Relaxed structures from a DFT study of the coincidence interface of Cu(111) with Mo(110)

They can include metastable forms and reference structures, such as a clean host or a free molecule. Learned potentials proposed many of the starting structures, and made any amorphous part.

A slab (Cu78Mo64), relaxed in r2SCAN with the first 16 atoms held:
142
Lattice="0 8.7579 0 -12.641 0 0 0 0 27.9453" pbc="T T F"
Mo -11.06 0 21.947
Mo -7.9 0 21.947
Mo -4.74 0 21.947
Mo -1.58 0 21.947
Mo -9.48 2.189 21.947
Mo -6.32 2.189 21.947
Mo -3.16 2.189 21.947
Mo 0 2.189 21.947
Mo -11.06 4.379 21.947
Mo -7.9 4.379 21.947
Mo -4.74 4.379 21.947
Mo -1.58 4.379 21.947
Mo -9.48 6.568 21.947
Mo -6.32 6.568 21.947
Mo -3.16 6.568 21.947
Mo 0 6.568 21.947
Cu -11.174 0.52 6.965
Cu -8.641 0.511 6.971
Cu -6.108 0.526 6.993
Cu -3.587 0.535 6.994
Cu -1.061 0.528 6.965
Cu -12.438 2.715 6.963
Cu -9.908 2.703 6.967
Cu -7.374 2.705 6.98
Cu -4.847 2.724 6.999
Cu -2.324 2.72 6.975
Cu -11.174 4.899 6.965
Cu -8.641 4.89 6.971
Cu -6.108 4.905 6.993
Cu -3.587 4.914 6.994
Cu -1.061 4.907 6.965
Cu -12.438 7.094 6.963
Cu -9.908 7.082 6.967
Cu -7.374 7.084 6.98
Cu -4.847 7.103 6.999
Cu -2.324 7.099 6.975
Cu -11.192 1.975 9.008
Cu -8.649 1.966 9.002
Cu -6.098 1.983 9.029
Cu -3.581 1.999 9.036
Cu -1.055 1.98 9.003
Cu -12.444 4.17 9.011
Cu -9.925 4.159 9
Cu -7.37 4.159 9.012
Cu -4.835 4.187 9.049
Cu -2.317 4.171 9.015
Cu -8.649 6.345 9.002
Cu -11.192 6.354 9.008
Cu -6.098 6.362 9.029
Cu -3.581 6.378 9.036
Cu -1.055 6.359 9.003
Cu -12.444 8.549 9.011
Cu -9.925 8.538 9
Cu -7.37 8.538 9.012
Cu -2.317 8.55 9.015
Cu -4.835 8.566 9.049
Cu -2.311 1.232 11.047
Cu -9.961 1.253 11.038
Cu -7.358 1.26 11.039
Cu -8.665 3.455 11.026
Cu -9.961 5.632 11.038
Cu -7.358 5.639 11.039
Cu -2.311 5.611 11.047
Cu -8.665 7.834 11.026
Cu -12.489 1.205 11.105
Cu -4.794 1.253 11.138
Cu -11.227 3.418 11.075
Cu -6.071 3.441 11.084
Cu -3.537 3.441 11.129
Cu -1.079 3.394 11.073
Cu -12.489 5.584 11.105
Cu -4.794 5.632 11.138
Cu -11.227 7.797 11.075
Cu -6.071 7.82 11.084
Cu -3.537 7.82 11.129
Cu -1.079 7.773 11.073
Cu -8.666 1.047 13.074
Cu -9.924 2.989 13.109
Cu -7.404 3.509 13.118
Cu -8.666 5.426 13.074
Cu -9.924 7.368 13.109
Cu -7.404 7.888 13.118
Cu -1.4 0.317 13.166
Cu -11.226 0.607 13.159
Cu -6.115 1.559 13.18
Cu -3.308 1.928 13.185
Cu -12.576 2.66 13.173
Cu -4.773 3.935 13.2
Cu -1.4 4.696 13.166
Cu -11.226 4.986 13.159
Cu -6.115 5.938 13.18
Cu -3.308 6.307 13.185
Cu -12.576 7.039 13.173
Cu -4.773 8.314 13.2
Mo -12.622 0.008 15.334
Mo -9.476 0 15.343
Mo -7.91 2.182 15.345
Mo -4.749 2.184 15.34
Mo -1.581 2.206 15.26
Mo -12.622 4.387 15.334
Mo -9.476 4.379 15.343
Mo -3.137 4.369 15.259
Mo -7.91 6.561 15.345
Mo -4.749 6.563 15.34
Mo -1.581 6.585 15.26
Mo -3.137 8.748 15.259
Mo -11.056 2.199 15.351
Mo -6.325 4.367 15.359
Mo -11.056 6.578 15.351
Mo -6.325 8.746 15.359
Mo -1.581 0.007 17.511
Mo -3.156 2.186 17.511
Mo -0.004 2.2 17.539
Mo -4.732 4.371 17.54
Mo -1.581 4.386 17.511
Mo -3.156 6.565 17.511
Mo -0.004 6.579 17.539
Mo -4.732 8.75 17.54
Mo -11.06 0.009 17.561
Mo -9.481 2.192 17.564
Mo -6.319 2.18 17.562
Mo -11.06 4.388 17.561
Mo -7.898 4.375 17.565
Mo -9.481 6.571 17.564
Mo -6.319 6.559 17.562
Mo -7.898 8.754 17.565
Mo -9.482 0 19.801
Mo -3.156 0 19.781
Mo -0.005 0.001 19.792
Mo -11.065 2.191 19.799
Mo -7.897 2.189 19.801
Mo -4.734 2.189 19.792
Mo -1.582 2.191 19.781
Mo -9.482 4.379 19.801
Mo -6.314 4.378 19.8
Mo -3.156 4.379 19.781
Mo -0.005 4.38 19.792
Mo -11.065 6.57 19.799
Mo -7.897 6.568 19.801
Mo -4.734 6.568 19.792
Mo -1.582 6.57 19.781
Mo -6.314 8.757 19.8

A slab (Cu78Mo64), relaxed in r2SCAN with the first 16 atoms held:
142
Lattice="0 8.7579 0 -12.641 0 0 0 0 27.9453" pbc="T T F"
Mo -11.06 0 21.947
Mo -7.9 0 21.947
Mo -4.74 0 21.947
Mo -1.58 0 21.947
Mo -9.48 2.189 21.947
Mo -6.32 2.189 21.947
Mo -3.16 2.189 21.947
Mo 0 2.189 21.947
Mo -11.06 4.379 21.947
Mo -7.9 4.379 21.947
Mo -4.74 4.379 21.947
Mo -1.58 4.379 21.947
Mo -9.48 6.568 21.947
Mo -6.32 6.568 21.947
Mo -3.16 6.568 21.947
Mo 0 6.568 21.947
Cu -11.507 0.457 6.97
Cu -8.973 0.458 6.977
Cu -6.445 0.477 6.993
Cu -3.921 0.474 6.974
Cu -1.394 0.47 6.97
Cu -10.24 2.643 6.971
Cu -7.707 2.658 6.987
Cu -5.184 2.667 6.989
Cu -2.657 2.662 6.969
Cu -0.131 2.654 6.972
Cu -11.507 4.836 6.97
Cu -8.973 4.837 6.977
Cu -1.394 4.849 6.97
Cu -6.445 4.856 6.993
Cu -3.921 4.853 6.974
Cu -10.24 7.022 6.971
Cu -7.707 7.036 6.987
Cu -5.184 7.046 6.989
Cu -2.657 7.041 6.969
Cu -0.131 7.033 6.972
Cu -11.52 1.912 9.004
Cu -8.966 1.911 9.008
Cu -6.433 1.941 9.041
Cu -3.914 1.926 9.013
Cu -1.401 1.926 9.019
Cu -10.244 4.097 9.002
Cu -7.695 4.115 9.024
Cu -5.178 4.131 9.029
Cu -2.653 4.116 9.008
Cu -0.148 4.11 9.014
Cu -11.52 6.291 9.004
Cu -8.966 6.29 9.008
Cu -6.433 6.32 9.041
Cu -3.914 6.305 9.013
Cu -1.401 6.305 9.019
Cu -10.244 8.476 9.002
Cu -7.695 8.494 9.024
Cu -5.178 8.51 9.029
Cu -2.653 8.495 9.008
Cu -0.148 8.488 9.014
Cu -10.253 1.203 11.025
Cu -11.552 3.388 11.039
Cu -8.946 3.384 11.037
Cu -3.913 3.368 11.045
Cu -10.253 5.582 11.025
Cu -3.913 7.747 11.045
Cu -11.552 7.767 11.039
Cu -8.946 7.763 11.037
Cu -7.664 1.191 11.082
Cu -5.14 1.197 11.116
Cu -2.682 1.155 11.083
Cu -0.181 1.181 11.079
Cu -1.446 3.348 11.113
Cu -6.39 3.387 11.133
Cu -2.682 5.534 11.083
Cu -7.664 5.57 11.082
Cu -5.14 5.576 11.116
Cu -0.181 5.56 11.079
Cu -1.446 7.727 11.113
Cu -6.39 7.766 11.133
Cu -11.51 0.801 13.112
Cu -8.989 1.33 13.118
Cu -10.252 3.246 13.076
Cu -11.51 5.18 13.112
Cu -8.989 5.709 13.118
Cu -10.252 7.625 13.076
Cu -1.518 0.458 13.177
Cu -6.356 1.742 13.194
Cu -2.979 2.495 13.167
Cu -0.169 2.79 13.162
Cu -7.699 3.754 13.176
Cu -4.888 4.11 13.18
Cu -1.518 4.837 13.177
Cu -6.356 6.121 13.194
Cu -2.979 6.874 13.167
Cu -0.169 7.169 13.162
Cu -7.699 8.133 13.176
Cu -4.888 8.489 13.18
Mo -3.162 0.013 15.26
Mo -11.053 2.188 15.344
Mo -4.718 2.177 15.258
Mo -1.561 2.195 15.335
Mo -9.487 4.371 15.344
Mo -6.327 4.372 15.338
Mo -3.162 4.392 15.26
Mo -11.053 6.567 15.344
Mo -4.718 6.556 15.258
Mo -1.561 6.574 15.335
Mo -9.487 8.75 15.344
Mo -6.327 8.751 15.338
Mo -12.634 0.007 15.352
Mo -7.902 2.177 15.357
Mo -12.634 4.386 15.352
Mo -7.902 6.556 15.357
Mo -1.583 0.009 17.539
Mo -6.311 2.18 17.539
Mo -3.16 2.195 17.51
Mo -4.735 4.374 17.51
Mo -1.583 4.388 17.539
Mo -6.311 6.559 17.539
Mo -3.16 6.574 17.51
Mo -4.735 8.753 17.51
Mo -11.059 0.001 17.564
Mo -12.638 2.197 17.561
Mo -9.476 2.185 17.564
Mo -11.059 4.38 17.564
Mo -7.897 4.368 17.562
Mo -12.638 6.576 17.561
Mo -9.476 6.563 17.564
Mo -7.897 8.747 17.562
Mo -3.161 0 19.78
Mo -0.003 0.001 19.799
Mo -11.061 2.189 19.801
Mo -7.893 2.188 19.799
Mo -4.735 2.189 19.78
Mo -1.584 2.19 19.792
Mo -9.476 4.378 19.801
Mo -6.313 4.378 19.791
Mo -3.161 4.379 19.78
Mo -0.003 4.38 19.799
Mo -11.061 6.568 19.801
Mo -7.893 6.567 19.799
Mo -4.735 6.568 19.78
Mo -1.584 6.569 19.792
Mo -9.476 8.757 19.801
Mo -6.313 8.757 19.791

A slab (Cu79Mo64), relaxed in r2SCAN with the first 16 atoms held:
143
Lattice="0 8.7579 0 -12.641 0 0 0 0 27.9453" pbc="T T F"
Mo -11.07 0 21.947
Mo -7.91 0 21.947
Mo -4.749 0 21.947
Mo -1.589 0 21.947
Mo -9.49 2.189 21.947
Mo -6.329 2.189 21.947
Mo -3.169 2.189 21.947
Mo -0.009 2.189 21.947
Mo -11.07 4.379 21.947
Mo -7.91 4.379 21.947
Mo -4.749 4.379 21.947
Mo -1.589 4.379 21.947
Mo -9.49 6.568 21.947
Mo -6.329 6.568 21.947
Mo -3.169 6.568 21.947
Mo -0.009 6.568 21.947
Cu -11.176 1.035 6.875
Cu -8.639 1.043 6.906
Cu -1.068 1.043 6.905
Cu -12.443 3.226 6.875
Cu -9.911 3.225 6.887
Cu -7.379 3.244 6.933
Cu -2.33 3.245 6.917
Cu -11.174 5.415 6.867
Cu -8.644 5.424 6.903
Cu -1.065 5.426 6.889
Cu -12.441 7.608 6.876
Cu -9.907 7.607 6.877
Cu -7.374 7.624 6.932
Cu -2.331 7.625 6.939
Cu -6.107 1.063 6.962
Cu -3.589 1.063 6.968
Cu -4.852 3.261 6.956
Cu -6.118 5.447 6.953
Cu -3.594 5.449 6.953
Cu -4.85 7.639 6.979
Cu -12.434 0.291 8.923
Cu -9.922 0.294 8.918
Cu -11.19 2.475 8.923
Cu -8.663 2.498 8.942
Cu -1.056 2.492 8.934
Cu -12.431 4.672 8.912
Cu -9.926 4.672 8.921
Cu -11.175 6.86 8.909
Cu -8.655 6.88 8.936
Cu -1.044 6.869 8.933
Cu -7.381 0.332 8.974
Cu -2.316 0.319 8.992
Cu -4.836 0.353 9.032
Cu -6.118 2.541 8.991
Cu -3.582 2.545 8.991
Cu -7.394 4.711 8.971
Cu -4.856 4.742 8.999
Cu -2.313 4.706 8.951
Cu -6.117 6.919 9.004
Cu -3.578 6.917 9.02
Cu -12.461 1.67 11.012
Cu -9.956 1.71 10.976
Cu -7.407 1.825 11.009
Cu -2.309 1.775 11.018
Cu -4.855 1.879 11.048
Cu -11.202 3.867 10.995
Cu -1.039 3.911 10.969
Cu -8.686 3.952 10.983
Cu -6.125 4.057 11.042
Cu -3.578 4.056 11.03
Cu -12.42 6.069 10.987
Cu -9.937 6.092 10.97
Cu -7.397 6.205 11.013
Cu -2.275 6.163 11.011
Cu -11.188 8.254 10.989
Cu -8.677 8.334 10.978
Cu -1.035 8.268 10.996
Cu -4.835 6.252 11.081
Cu -6.113 8.434 11.054
Cu -3.527 8.383 11.139
Cu -8.676 1.075 13.024
Cu -2.339 3.306 13.021
Cu -1.048 5.283 13.038
Cu -8.66 5.452 13.027
Cu -1.251 0.727 13.097
Cu -11.222 0.811 13.106
Cu -3.641 1.333 13.099
Cu -6.157 1.377 13.135
Cu -12.51 2.946 13.117
Cu -9.93 3.103 13.056
Cu -7.405 3.439 13.068
Cu -11.181 5.198 13.1
Cu -6.13 5.763 13.141
Cu -3.454 5.909 13.143
Cu -12.493 7.386 13.098
Cu -9.918 7.489 13.051
Cu -7.424 7.812 13.072
Cu -4.826 3.663 13.157
Cu -4.872 7.98 13.169
Mo -12.631 0.04 15.334
Mo -9.483 0.016 15.321
Mo -11.067 2.235 15.335
Mo -7.916 2.175 15.327
Mo -1.597 2.191 15.3
Mo -9.488 4.398 15.324
Mo -3.154 4.373 15.309
Mo -0.001 4.412 15.325
Mo -11.071 6.611 15.329
Mo -7.92 6.555 15.331
Mo -1.588 6.609 15.266
Mo -3.15 8.709 15.273
Mo -4.759 2.159 15.35
Mo -6.333 4.335 15.35
Mo -4.763 6.526 15.359
Mo -6.334 8.72 15.353
Mo -1.589 0.004 17.53
Mo -3.167 2.174 17.527
Mo -0.011 2.209 17.544
Mo -11.071 4.4 17.546
Mo -1.589 4.392 17.523
Mo -9.493 6.577 17.549
Mo -3.167 6.562 17.535
Mo -0.014 6.59 17.534
Mo -4.742 8.736 17.544
Mo -11.066 0.02 17.552
Mo -9.491 2.198 17.551
Mo -6.329 2.171 17.556
Mo -7.911 4.372 17.555
Mo -4.746 4.36 17.554
Mo -6.334 6.549 17.562
Mo -7.908 8.752 17.553
Mo -9.492 0.002 19.796
Mo -0.011 0.004 19.791
Mo -11.072 2.195 19.795
Mo -7.91 2.188 19.796
Mo -4.747 2.184 19.795
Mo -1.59 2.192 19.784
Mo -9.491 4.382 19.795
Mo -6.327 4.373 19.799
Mo -3.166 4.376 19.786
Mo -0.011 4.384 19.791
Mo -11.072 6.573 19.795
Mo -7.909 6.567 19.797
Mo -4.746 6.564 19.795
Mo -1.59 6.57 19.787
Mo -6.327 8.754 19.798
Mo -3.166 8.756 19.788

A slab (Cu80Mo64), relaxed in r2SCAN with the first 16 atoms held:
144
Lattice="0 8.7579 0 -12.641 0 0 0 0 27.9453" pbc="T T F"
Mo -11.056 0 21.947
Mo -7.896 0 21.947
Mo -4.735 0 21.947
Mo -1.575 0 21.947
Mo -12.636 2.189 21.947
Mo -9.476 2.189 21.947
Mo -6.316 2.189 21.947
Mo -3.155 2.189 21.947
Mo -11.056 4.379 21.947
Mo -7.896 4.379 21.947
Mo -4.735 4.379 21.947
Mo -1.575 4.379 21.947
Mo -12.636 6.568 21.947
Mo -9.476 6.568 21.947
Mo -6.316 6.568 21.947
Mo -3.155 6.568 21.947
Cu -11.056 1.076 6.843
Cu -12.321 3.267 6.848
Cu -9.791 3.267 6.848
Cu -11.056 5.455 6.843
Cu -12.321 7.646 6.848
Cu -9.791 7.646 6.848
Cu -8.526 1.082 6.864
Cu -5.998 1.098 6.905
Cu -3.473 1.098 6.905
Cu -0.945 1.082 6.864
Cu -7.261 3.28 6.887
Cu -4.735 3.291 6.913
Cu -2.21 3.28 6.887
Cu -8.526 5.461 6.864
Cu -5.998 5.477 6.905
Cu -3.473 5.477 6.905
Cu -0.945 5.461 6.864
Cu -7.261 7.659 6.887
Cu -4.735 7.67 6.913
Cu -2.21 7.659 6.887
Cu -12.311 0.335 8.89
Cu -9.8 0.335 8.89
Cu -7.271 0.363 8.927
Cu -2.199 0.363 8.927
Cu -11.056 2.522 8.889
Cu -8.538 2.534 8.903
Cu -0.933 2.534 8.903
Cu -12.311 4.714 8.89
Cu -9.8 4.714 8.89
Cu -7.271 4.742 8.927
Cu -2.199 4.742 8.927
Cu -11.056 6.901 8.889
Cu -8.538 6.913 8.903
Cu -0.933 6.913 8.903
Cu -4.735 0.388 8.958
Cu -6.003 2.57 8.95
Cu -3.468 2.57 8.95
Cu -4.735 4.767 8.958
Cu -6.003 6.949 8.95
Cu -3.468 6.949 8.95
Cu -12.302 1.744 10.956
Cu -9.81 1.744 10.956
Cu -7.283 1.834 10.973
Cu -2.188 1.834 10.973
Cu -4.735 1.894 11.017
Cu -11.056 3.921 10.967
Cu -8.554 3.97 10.951
Cu -0.917 3.97 10.951
Cu -6.007 4.068 11.002
Cu -3.464 4.068 11.002
Cu -12.302 6.123 10.956
Cu -9.81 6.123 10.956
Cu -7.283 6.213 10.973
Cu -2.188 6.213 10.973
Cu -4.735 6.273 11.017
Cu -11.056 8.3 10.967
Cu -8.554 8.349 10.951
Cu -0.917 8.349 10.951
Cu -6.007 8.447 11.002
Cu -3.464 8.447 11.002
Cu -8.525 1.025 13.013
Cu -0.945 1.025 13.013
Cu -7.274 3.372 13.028
Cu -2.197 3.372 13.028
Cu -8.525 5.404 13.013
Cu -0.945 5.404 13.013
Cu -7.274 7.751 13.028
Cu -2.197 7.751 13.028
Cu -11.056 0.856 13.088
Cu -6.015 1.314 13.091
Cu -3.456 1.314 13.091
Cu -12.33 3.092 13.058
Cu -9.782 3.092 13.058
Cu -4.735 3.556 13.123
Cu -11.056 5.235 13.088
Cu -6.015 5.693 13.091
Cu -3.456 5.693 13.091
Cu -12.33 7.471 13.058
Cu -9.782 7.471 13.058
Cu -4.735 7.935 13.123
Mo -12.635 0.038 15.317
Mo -9.477 0.038 15.317
Mo -4.735 2.14 15.344
Mo -11.056 2.242 15.327
Mo -7.897 2.189 15.311
Mo -1.574 2.189 15.311
Mo -6.315 4.343 15.331
Mo -3.156 4.343 15.331
Mo -12.635 4.417 15.317
Mo -9.477 4.417 15.317
Mo -4.735 6.519 15.344
Mo -11.056 6.621 15.327
Mo -7.897 6.568 15.311
Mo -1.574 6.568 15.311
Mo -6.315 8.722 15.331
Mo -3.156 8.722 15.331
Mo -11.056 0.024 17.544
Mo -7.897 0 17.542
Mo -1.574 0 17.542
Mo -12.636 2.206 17.542
Mo -9.476 2.206 17.542
Mo -6.317 2.174 17.548
Mo -3.154 2.174 17.548
Mo -11.056 4.403 17.544
Mo -7.897 4.379 17.542
Mo -1.574 4.379 17.542
Mo -12.636 6.585 17.542
Mo -9.476 6.585 17.542
Mo -6.317 6.553 17.548
Mo -3.154 6.553 17.548
Mo -4.735 4.357 17.552
Mo -4.735 8.736 17.552
Mo -12.636 0.005 19.792
Mo -9.476 0.005 19.792
Mo -11.056 2.196 19.793
Mo -7.897 2.19 19.792
Mo -4.735 2.184 19.796
Mo -1.574 2.19 19.792
Mo -12.636 4.384 19.792
Mo -9.476 4.384 19.792
Mo -6.316 4.375 19.794
Mo -3.155 4.375 19.794
Mo -11.056 6.575 19.793
Mo -7.897 6.569 19.792
Mo -4.735 6.563 19.796
Mo -1.574 6.569 19.792
Mo -6.316 8.754 19.794
Mo -3.155 8.754 19.794

A periodic cell (Cu120Mo64), relaxed in r2SCAN with the first 36 atoms held:
184
Lattice="0 8.7579 0 -12.641 0 0 0 0.8356 21.565" pbc="T T T"
Cu -12.337 0.107 1.117
Cu -9.775 0.107 1.117
Cu -4.736 0.572 1.13
Cu -11.056 2.243 1.084
Cu -12.337 4.486 1.117
Cu -9.775 4.486 1.117
Cu -4.736 4.951 1.13
Cu -11.056 6.622 1.084
Cu -7.267 0.4 1.205
Cu -2.205 0.4 1.205
Cu -8.517 2.43 1.185
Cu -0.954 2.43 1.185
Cu -6.011 2.714 1.16
Cu -3.461 2.714 1.16
Cu -7.267 4.779 1.205
Cu -2.205 4.779 1.205
Cu -8.517 6.809 1.185
Cu -0.954 6.809 1.185
Cu -6.011 7.093 1.16
Cu -3.461 7.093 1.16
Mo -12.635 2.297 20.445
Mo -9.477 2.297 20.445
Mo -11.056 4.502 20.431
Mo -12.635 6.676 20.445
Mo -9.477 6.676 20.445
Mo -11.056 8.881 20.431
Mo -6.315 2.21 20.468
Mo -3.156 2.21 20.468
Mo -7.896 4.444 20.47
Mo -4.736 4.381 20.459
Mo -1.576 4.444 20.47
Mo -6.315 6.589 20.468
Mo -3.156 6.589 20.468
Mo -7.896 8.823 20.47
Mo -4.736 8.76 20.459
Mo -1.576 8.823 20.47
Cu -12.327 1.749 3.208
Cu -9.786 1.749 3.208
Cu -11.056 3.923 3.191
Cu -8.51 3.983 3.24
Cu -0.962 3.983 3.24
Cu -12.327 6.128 3.208
Cu -9.786 6.128 3.208
Cu -11.056 8.302 3.191
Cu -8.51 8.362 3.24
Cu -0.962 8.362 3.24
Cu -7.238 1.849 3.264
Cu -2.234 1.849 3.264
Cu -4.736 1.9 3.253
Cu -5.981 4.077 3.263
Cu -3.49 4.077 3.263
Cu -7.238 6.228 3.264
Cu -2.234 6.228 3.264
Cu -4.736 6.279 3.253
Cu -5.981 8.455 3.263
Cu -3.49 8.455 3.263
Cu -11.056 1.064 5.261
Cu -8.525 1.09 5.292
Cu -5.993 1.128 5.336
Cu -3.478 1.128 5.336
Cu -0.947 1.09 5.292
Cu -12.32 3.261 5.268
Cu -9.792 3.261 5.268
Cu -7.257 3.302 5.32
Cu -4.736 3.322 5.34
Cu -2.215 3.302 5.32
Cu -11.056 5.443 5.261
Cu -8.525 5.469 5.292
Cu -5.993 5.507 5.336
Cu -3.478 5.507 5.336
Cu -0.947 5.469 5.292
Cu -12.32 7.64 5.268
Cu -9.792 7.64 5.268
Cu -7.257 7.681 5.32
Cu -4.736 7.701 5.34
Cu -2.215 7.681 5.32
Cu -12.314 0.352 7.333
Cu -9.799 0.352 7.333
Cu -11.056 2.537 7.33
Cu -8.536 2.556 7.349
Cu -0.936 2.556 7.349
Cu -12.314 4.731 7.333
Cu -9.799 4.731 7.333
Cu -11.056 6.916 7.33
Cu -8.536 6.935 7.349
Cu -0.936 6.935 7.349
Cu -7.268 0.39 7.377
Cu -4.736 0.416 7.408
Cu -2.204 0.39 7.377
Cu -6 2.598 7.401
Cu -3.472 2.598 7.401
Cu -7.268 4.769 7.377
Cu -4.736 4.795 7.408
Cu -2.204 4.769 7.377
Cu -6 6.977 7.401
Cu -3.472 6.977 7.401
Cu -12.302 1.782 9.407
Cu -9.811 1.782 9.407
Cu -7.282 1.876 9.429
Cu -2.189 1.876 9.429
Cu -11.056 3.958 9.417
Cu -8.554 4.01 9.405
Cu -0.917 4.01 9.405
Cu -12.302 6.161 9.407
Cu -9.811 6.161 9.407
Cu -7.282 6.255 9.429
Cu -2.189 6.255 9.429
Cu -11.056 8.337 9.417
Cu -8.554 8.389 9.405
Cu -0.917 8.389 9.405
Cu -4.736 1.936 9.477
Cu -6.006 4.11 9.46
Cu -3.465 4.11 9.46
Cu -4.736 6.315 9.477
Cu -6.006 8.489 9.46
Cu -3.465 8.489 9.46
Cu -11.056 0.907 11.54
Cu -8.524 1.079 11.464
Cu -0.948 1.079 11.464
Cu -12.332 3.144 11.509
Cu -9.78 3.144 11.509
Cu -7.274 3.429 11.484
Cu -2.198 3.429 11.484
Cu -11.056 5.286 11.54
Cu -8.524 5.458 11.464
Cu -0.948 5.458 11.464
Cu -12.332 7.523 11.509
Cu -9.78 7.523 11.509
Cu -7.274 7.808 11.484
Cu -2.198 7.808 11.484
Cu -6.016 1.373 11.551
Cu -3.455 1.373 11.551
Cu -4.736 3.616 11.584
Cu -6.016 5.752 11.551
Cu -3.455 5.752 11.551
Cu -4.736 7.995 11.584
Mo -4.736 2.194 13.803
Mo -11.056 2.314 13.775
Mo -7.897 2.252 13.764
Mo -1.575 2.252 13.764
Mo -6.315 4.399 13.789
Mo -3.156 4.399 13.789
Mo -12.635 4.486 13.766
Mo -9.477 4.486 13.766
Mo -7.897 6.631 13.764
Mo -4.736 6.573 13.803
Mo -1.575 6.631 13.764
Mo -11.056 6.693 13.775
Mo -6.315 8.778 13.789
Mo -3.156 8.778 13.789
Mo -12.635 8.865 13.766
Mo -9.477 8.865 13.766
Mo -6.317 2.229 16.008
Mo -3.154 2.229 16.008
Mo -12.638 2.275 15.991
Mo -9.475 2.275 15.991
Mo -7.896 4.441 15.997
Mo -4.736 4.409 16.013
Mo -1.575 4.441 15.997
Mo -11.056 4.474 15.991
Mo -6.317 6.608 16.008
Mo -3.154 6.608 16.008
Mo -12.638 6.653 15.991
Mo -9.475 6.653 15.991
Mo -7.896 8.82 15.997
Mo -4.736 8.788 16.013
Mo -1.575 8.82 15.997
Mo -11.056 8.853 15.991
Mo -4.736 2.222 18.243
Mo -11.056 2.287 18.222
Mo -7.896 2.255 18.237
Mo -1.576 2.255 18.237
Mo -6.317 4.421 18.243
Mo -3.155 4.421 18.243
Mo -12.638 4.467 18.226
Mo -9.475 4.467 18.226
Mo -7.896 6.634 18.237
Mo -4.736 6.601 18.243
Mo -1.576 6.634 18.237
Mo -11.056 6.666 18.222
Mo -12.638 8.846 18.226
Mo -9.475 8.846 18.226
Mo -6.317 8.8 18.243
Mo -3.155 8.8 18.243
